Relaxed surfaces of AuAlS2 (I-42d)

Miller indices refer to the conventional cell with roughly a = 5.7 Å, c = 10.4 Å. A slab's termination, or an adsorbate's site, needn't be the most stable one. Unless it was free, the lattice is the bulk crystal's, which may come from another functional.

A (101) slab (6 Al, 6 Au and 12 S atoms), relaxed in r2SCAN with the first 8 atoms held:
24
Lattice="5.6214 0 0 -2.8107 5.9743 0 0 0 28.2879" pbc="T T F"
S 1.405 0.399 12.07
Al 0 4.652 12.497
S -1.186 2.828 13.117
Al 0 1.004 13.737
S 1.405 5.257 14.164
Au 2.811 3.33 14.977
S 1.186 1.506 15.597
Au 0 5.656 16.218
S 1.639 3.07 7.065
S -1.006 5.413 7.65
Al 2.571 1.504 8.24
Al 0.193 3.723 8.594
S 4.597 1.825 9.178
Au 1.012 0.01 9.793
Au 2.977 2.834 10.576
S 1.188 4.351 10.579
S -1.423 3.735 17.008
Al 0.023 2.063 17.461
S 4.508 0.188 18.062
Al 2.929 4.376 18.809
S 1.566 2.523 19.082
Au 2.61 0.214 19.523
Au -0.175 3.473 20.258
S -1.87 4.938 20.817

A (100) slab (8 Al, 8 Au and 16 S atoms), relaxed in r2SCAN with the first 12 atoms held:
32
Lattice="5.6214 0 0 0 10.5437 0 0 0 25.4628" pbc="T T F"
S 4.216 1.318 11.107
S 1.186 3.954 11.326
S 1.624 9.226 11.326
S 4.216 6.59 11.545
Au 0 0 12.731
Au 2.811 2.636 12.731
Al 0 5.272 12.731
Al 2.811 7.908 12.731
S 1.405 6.59 13.918
S 4.435 3.954 14.137
S 3.997 9.226 14.137
S 1.405 1.318 14.356
S 1.616 6.407 7.783
S 5.129 3.463 7.926
Au 3.222 2.132 8.071
Au 3.419 4.997 8.142
S 1.384 0.891 8.727
S 4.363 8.983 8.736
Al 3.361 7.111 9.328
Au 1.025 7.793 9.566
Al 0.156 2.499 9.901
Al 3.027 10.39 9.896
Al 2.966 0.137 15.562
Al 0.216 2.789 15.567
Au 3.836 5.387 15.897
Al 0.551 6.068 16.135
S 4.195 1.745 16.736
S 1.553 4.197 16.727
Au 0.608 8.182 17.321
Au 0.412 0.504 17.392
S 2.318 9.717 17.537
S 4.427 6.772 17.679

A (213) slab (12 Al, 12 Au and 24 S atoms), relaxed in r2SCAN with the first 18 atoms held:
48
Lattice="6.6025 0 0 2.3931 12.3399 0 0 0 26.3124" pbc="T T F"
Al 7.511 8.787 11.024
S 0.857 0.674 11.199
Au 4.209 10.707 11.535
S 3.972 2.531 11.95
Au 5.118 0.288 12.046
S 7.273 4.152 12.381
Al 1.816 2.209 12.557
S 4.159 6.136 12.653
Al 5.118 4.129 13.068
S 7.46 8.356 13.244
Au 1.816 6.05 13.579
S 3.972 10.213 13.994
Au 5.118 7.97 14.091
S 7.273 11.834 14.426
Al 8.419 9.891 14.602
S 1.765 1.478 14.698
Al 5.118 11.812 15.113
S 5.067 3.698 15.289
S 5.956 10.072 6.806
Au 3.851 10.781 7.406
S 8.638 12.155 7.747
S 3.032 1.208 8.283
Au 6.224 8.384 8.327
Al 6.567 11.546 8.432
S 6.385 3.193 8.524
Au 3.909 3.371 8.819
S 3.562 5.711 8.776
Al 0.835 1.26 8.996
Au 1.494 4.668 9.02
S 6.496 6.947 10.117
S 3.054 8.843 10.324
Al 4.233 6.943 10.505
S 6.562 10.82 10.643
Al 2.934 7.033 15.773
S 1.694 5.166 15.979
Au 6.054 1.104 16.168
S 2.019 8.96 16.616
Au 6.441 8.151 16.672
Au 3.366 3.015 16.796
Al 6.145 4.984 16.801
S 4.701 6.767 17.159
S 5.352 11.231 17.282
Al 4.188 0.761 17.934
Au 3.255 11.744 18.206
Al 6.97 2.029 18.348
S 6.252 4.074 18.782
S 2.622 2.198 18.85
S 5.775 0.38 19.542

A (211) slab (10 Al, 10 Au and 20 S atoms), relaxed in r2SCAN with the first 15 atoms held:
40
Lattice="6.6025 0 0 -0.5767 10.318 0 0 0 26.2367" pbc="T T F"
S 5.355 2.841 10.893
Al 6.026 8.787 11.389
S 3.87 9.345 11.79
Au 5.118 5.092 12.001
S 2.775 5.879 12.497
Au 4.209 1.398 12.612
S 1.867 2.304 12.823
Al 2.725 8.021 13.224
S 0.569 8.699 13.339
Al 1.816 4.326 13.835
S 6.263 4.885 14.236
Au 0.908 0.632 14.446
S 5.169 1.419 14.943
Au 6.026 7.255 15.058
S 3.684 8.161 15.268
S 4.49 1.192 7.233
S 4.965 4.639 7.532
Au 3.164 9.428 7.927
S 2.605 7.209 8.026
Au 0.484 4.043 8.209
Au 6.269 0.502 8.557
Al 4.35 2.802 8.798
Al 4.445 6.317 8.937
S 2.253 3.378 9.498
Au 2.269 6.447 10.225
S 0.661 10.242 10.155
S 6.123 6.792 10.341
Al 0.911 2.08 10.794
S 3.123 4.413 15.645
Al 5.207 3.508 15.736
Al 3.619 10.216 16.327
S 2.097 0.579 16.721
Au 1.356 3.791 16.983
Al 0.002 9.366 17.192
Au 3.309 7.036 17.396
S 0.57 7.223 17.385
S 5.843 3.75 17.902
Al 5.447 5.984 18.216
S 4.822 10.108 18.16
S 3.807 6.311 19.557
